Relaxed surfaces of SnSi2O5 (P21/c)

Miller indices refer to the conventional cell with roughly a = 7.5 Å, b = 4.8 Å, c = 14.0 Å, beta = 76.0°. A slab's termination, or an adsorbate's site, needn't be the most stable one. Unless it was free, the lattice is the bulk crystal's, which may come from another functional.

A (001) slab (20 O, 8 Si and 4 Sn atoms), relaxed in r2SCAN with the first 10 atoms held:
32
Lattice="4.9638 0 0 0 7.5459 0 0 0 27.3764" pbc="T T F"
Si 2.414 1.385 11.155
O 2.939 2.895 11.444
O 2.1 0.598 12.509
O 2.797 5.252 12.489
Sn 3.569 7.071 13.434
Sn 1.394 4.399 13.942
O 2.864 3.326 14.867
O 2.167 6.217 14.888
O 2.024 1.028 15.932
Si 2.55 2.539 16.221
Sn 1.106 2.639 7.346
O 4.589 1.45 8.05
O 0.322 4.269 8.178
O 0.471 6.721 9.132
Si 4.901 0.667 9.419
Si 0.669 5.158 9.462
O 2.219 4.913 9.891
O 1.154 1.519 10.128
O 3.62 0.579 10.396
O 4.704 4.76 10.742
Si 3.163 4.459 11.122
Si 1.801 7.01 16.254
O 0.26 6.71 16.635
O 1.344 3.345 16.98
O 3.81 2.405 17.248
O 2.745 6.556 17.486
Si 4.294 6.312 17.914
Si 0.063 3.256 17.958
O 4.493 4.748 18.244
O 4.642 7.201 19.198
O 0.374 2.473 19.326
Sn 3.857 1.285 20.031
